Relaxed structures: Zr3Ti3SiAs2

In Zr3Ti3SiAs2, one As atom in 6 was replaced by P or Bi. All runs used one cell of 27 atoms, in which the atoms and the lattice relaxed.

Zr3Ti3SiAs2 (P31m), relaxed in r2SCAN:
{"group": "P31m", "cell": {"a": 6.962, "c": 3.776}, "sites": [["As", "2b", "1/3", "2/3", 0.5002], ["Si", "1a", 0, 0, 0.9997], ["Ti", "3c", 0, 0.7582, 0.4996], ["Zr", "3c", 0, 0.4066, 0.0004]]}

Zr3Ti3SiAs2 (P31m), relaxed in PBEsol:
{"group": "P31m", "cell": {"a": 6.906, "c": 3.737}, "sites": [["As", "2b", "1/3", "2/3", 0.4998], ["Si", "1a", 0, 0, 0.0004], ["Ti", "3c", 0, 0.2434, 0.5004], ["Zr", "3c", 0, 0.5919, 0.9996]]}

Zr3Ti3SiAs2 (P31m), relaxed in r2SCAN+D3(BJ):
{"group": "P31m", "cell": {"a": 6.923, "c": 3.753}, "sites": [["As", "2b", "1/3", "2/3", 0.4998], ["Si", "1a", 0, 0, 0.0004], ["Ti", "3c", 0, 0.2423, 0.5005], ["Zr", "3c", 0, 0.593, 0.9995]]}

Zr3Ti3SiAs2 (P31m), relaxed in HISS:
{"group": "P31m", "cell": {"a": 6.905, "c": 3.761}, "sites": [["As", "2b", "1/3", "2/3", 0.5001], ["Si", "1a", 0, 0, 0.9998], ["Ti", "3c", 0, 0.7605, 0.4996], ["Zr", "3c", 0, 0.4059, 0.0004]]}

Zr3Ti3SiAs2 (P31m), relaxed in HSE06:
{"group": "P31m", "cell": {"a": 6.928, "c": 3.766}, "sites": [["As", "2b", "1/3", "2/3", 0.4998], ["Si", "1a", 0, 0, 0.0003], ["Ti", "3c", 0, 0.2406, 0.5005], ["Zr", "3c", 0, 0.5936, 0.9995]]}

P substituting for As in Zr3Ti3SiAs2 (P31m), 1 in 6, relaxed in r2SCAN:
{"group": "R3", "cell": {"a": 12.024, "c": 11.305}, "sites": [["As", "3a", 0, 0, 0.5002], ["As", "3a", 0, 0, 0.8332], ["As", "9b", 0.0004, 0.3337, 0.1667], ["P", "3a", 0, 0, 0.1668], ["Si", "9b", 0.0009, 0.6672, 0.9999], ["Ti", "9b", 0.0794, 0.8298, 0.1665], ["Ti", "9b", 0.0803, 0.5859, 0.1669], ["Ti", "9b", 0.0804, 0.5857, 0.4996], ["Zr", "9b", 0.1955, 0.0611, 0.3317], ["Zr", "9b", 0.1956, 0.0612, 0.0019], ["Zr", "9b", 0.1976, 0.4685, 0.3334]]}

P substituting for As in Zr3Ti3SiAs2 (P31m), 1 in 6, relaxed in PBEsol:
{"group": "R3", "cell": {"a": 11.929, "c": 11.185}, "sites": [["As", "3a", 0, 0, 0.5003], ["As", "3a", 0, 0, 0.8331], ["As", "9b", 0.0005, 0.3338, 0.1667], ["P", "3a", 0, 0, 0.1668], ["Si", "9b", 0.0009, 0.6672, 0.9999], ["Ti", "9b", 0.0798, 0.8309, 0.1664], ["Ti", "9b", 0.0809, 0.5854, 0.167], ["Ti", "9b", 0.081, 0.5852, 0.4995], ["Zr", "9b", 0.1949, 0.0601, 0.3316], ["Zr", "9b", 0.195, 0.0602, 0.002], ["Zr", "9b", 0.1972, 0.469, 0.3334]]}

P substituting for As in Zr3Ti3SiAs2 (P31m), 1 in 6, relaxed in r2SCAN+D3(BJ):
{"group": "R3", "cell": {"a": 11.958, "c": 11.234}, "sites": [["As", "3a", 0, 0, 0.1665], ["As", "3a", 0, 0, 0.8336], ["As", "9b", 0, 0.3329, 0.8334], ["P", "3a", 0, 0, 0.5001], ["Si", "9b", 0.0009, 0.6672, 0.3332], ["Ti", "9b", 0.0796, 0.8301, 0.4998], ["Ti", "9b", 0.0805, 0.5858, 0.5003], ["Ti", "9b", 0.0806, 0.5855, 0.8329], ["Zr", "9b", 0.1954, 0.0609, 0.6651], ["Zr", "9b", 0.1955, 0.061, 0.3352], ["Zr", "9b", 0.1975, 0.4686, 0.6668]]}

P substituting for As in Zr3Ti3SiAs2 (P31m), 1 in 6, relaxed in HISS:
{"group": "R3", "cell": {"a": 11.927, "c": 11.262}, "sites": [["As", "3a", 0, 0, 0.1665], ["As", "3a", 0, 0, 0.8336], ["As", "9b", 0.0004, 0.3337, 0.5001], ["P", "3a", 0, 0, 0.5001], ["Si", "9b", 0.0008, 0.6672, 0.3332], ["Ti", "9b", 0.0788, 0.8282, 0.4998], ["Ti", "9b", 0.0795, 0.5867, 0.5002], ["Ti", "9b", 0.0796, 0.5865, 0.8329], ["Zr", "9b", 0.1958, 0.0616, 0.6651], ["Zr", "9b", 0.1959, 0.0617, 0.3352], ["Zr", "9b", 0.1978, 0.4683, 0.6668]]}

P substituting for As in Zr3Ti3SiAs2 (P31m), 1 in 6, relaxed in HSE06:
{"group": "R3", "cell": {"a": 11.965, "c": 11.273}, "sites": [["As", "3a", 0, 0, 0.1665], ["As", "3a", 0, 0, 0.8336], ["As", "9b", 0.0004, 0.3337, 0.5001], ["P", "3a", 0, 0, 0.5001], ["Si", "9b", 0.0009, 0.6672, 0.3332], ["Ti", "9b", 0.0791, 0.829, 0.4998], ["Ti", "9b", 0.0799, 0.5863, 0.5002], ["Ti", "9b", 0.08, 0.5861, 0.8329], ["Zr", "9b", 0.1956, 0.0612, 0.6651], ["Zr", "9b", 0.1957, 0.0614, 0.3352], ["Zr", "9b", 0.1977, 0.4685, 0.6668]]}

Bi substituting for As in Zr3Ti3SiAs2 (P31m), 1 in 6, relaxed in r2SCAN:
{"group": "R3", "cell": {"a": 12.162, "c": 11.42}, "sites": [["As", "3a", 0, 0, 0.5], ["As", "3a", 0, 0, 0.8337], ["As", "9b", 0.0013, 0.3334, 0.8333], ["Bi", "3a", 0, 0, 0.1664], ["Si", "9b", 0.0007, 0.6688, 0.6667], ["Ti", "9b", 0.0724, 0.5829, 0.8336], ["Ti", "9b", 0.0796, 0.8273, 0.8339], ["Ti", "9b", 0.0804, 0.828, 0.4991], ["Zr", "9b", 0.1946, 0.4628, 0.6617], ["Zr", "9b", 0.1948, 0.4629, 0.0048], ["Zr", "9b", 0.1967, 0.0617, 0.667]]}

Bi substituting for As in Zr3Ti3SiAs2 (P31m), 1 in 6, relaxed in PBEsol:
{"group": "R3", "cell": {"a": 12.065, "c": 11.299}, "sites": [["As", "3a", 0, 0, 0.4998], ["As", "3a", 0, 0, 0.8338], ["As", "9b", 0.0015, 0.3335, 0.8333], ["Bi", "3a", 0, 0, 0.1665], ["Si", "9b", 0.0009, 0.6691, "2/3"], ["Ti", "9b", 0.0726, 0.5821, 0.8337], ["Ti", "9b", 0.0801, 0.8284, 0.834], ["Ti", "9b", 0.081, 0.8291, 0.4988], ["Zr", "9b", 0.194, 0.4631, 0.6616], ["Zr", "9b", 0.1941, 0.4631, 0.0049], ["Zr", "9b", 0.1962, 0.0606, 0.6669]]}

Bi substituting for As in Zr3Ti3SiAs2 (P31m), 1 in 6, relaxed in r2SCAN+D3(BJ):
{"group": "R3", "cell": {"a": 12.094, "c": 11.347}, "sites": [["As", "3a", 0, 0, 0.4999], ["As", "3a", 0, 0, 0.8338], ["As", "9b", 0.0014, 0.3335, 0.8333], ["Bi", "3a", 0, 0, 0.1665], ["Si", "9b", 0.0008, 0.6689, 0.6666], ["Ti", "9b", 0.0727, 0.5828, 0.8336], ["Ti", "9b", 0.0797, 0.8276, 0.8339], ["Ti", "9b", 0.0806, 0.8284, 0.499], ["Zr", "9b", 0.1945, 0.463, 0.6618], ["Zr", "9b", 0.1948, 0.4631, 0.0048], ["Zr", "9b", 0.1966, 0.0614, 0.667]]}

Bi substituting for As in Zr3Ti3SiAs2 (P31m), 1 in 6, relaxed in HISS:
{"group": "R3", "cell": {"a": 12.063, "c": 11.374}, "sites": [["As", "3a", 0, 0, 0.167], ["As", "3a", 0, 0, 0.8333], ["As", "9b", 0.0012, 0.3335, 0.1666], ["Bi", "3a", 0, 0, 0.4998], ["Si", "9b", 0.0005, 0.6686, 0], ["Ti", "9b", 0.0723, 0.5842, 0.1668], ["Ti", "9b", 0.0787, 0.8257, 0.1672], ["Ti", "9b", 0.0795, 0.8264, 0.8326], ["Zr", "9b", 0.195, 0.4629, 0.9953], ["Zr", "9b", 0.1952, 0.463, 0.3379], ["Zr", "9b", 0.197, 0.0623, 0.0003]]}

Bi substituting for As in Zr3Ti3SiAs2 (P31m), 1 in 6, relaxed in HSE06:
{"group": "R3", "cell": {"a": 12.102, "c": 11.386}, "sites": [["As", "3a", 0, 0, 0.1671], ["As", "3a", 0, 0, 0.8333], ["As", "9b", 0.0012, 0.3334, 0.1666], ["Bi", "3a", 0, 0, 0.4998], ["Si", "9b", 0.0007, 0.6687, 0], ["Ti", "9b", 0.0724, 0.5835, 0.1669], ["Ti", "9b", 0.0791, 0.8265, 0.1672], ["Ti", "9b", 0.0799, 0.8272, 0.8324], ["Zr", "9b", 0.1948, 0.463, 0.9952], ["Zr", "9b", 0.195, 0.463, 0.338], ["Zr", "9b", 0.1968, 0.0619, 0.0003]]}
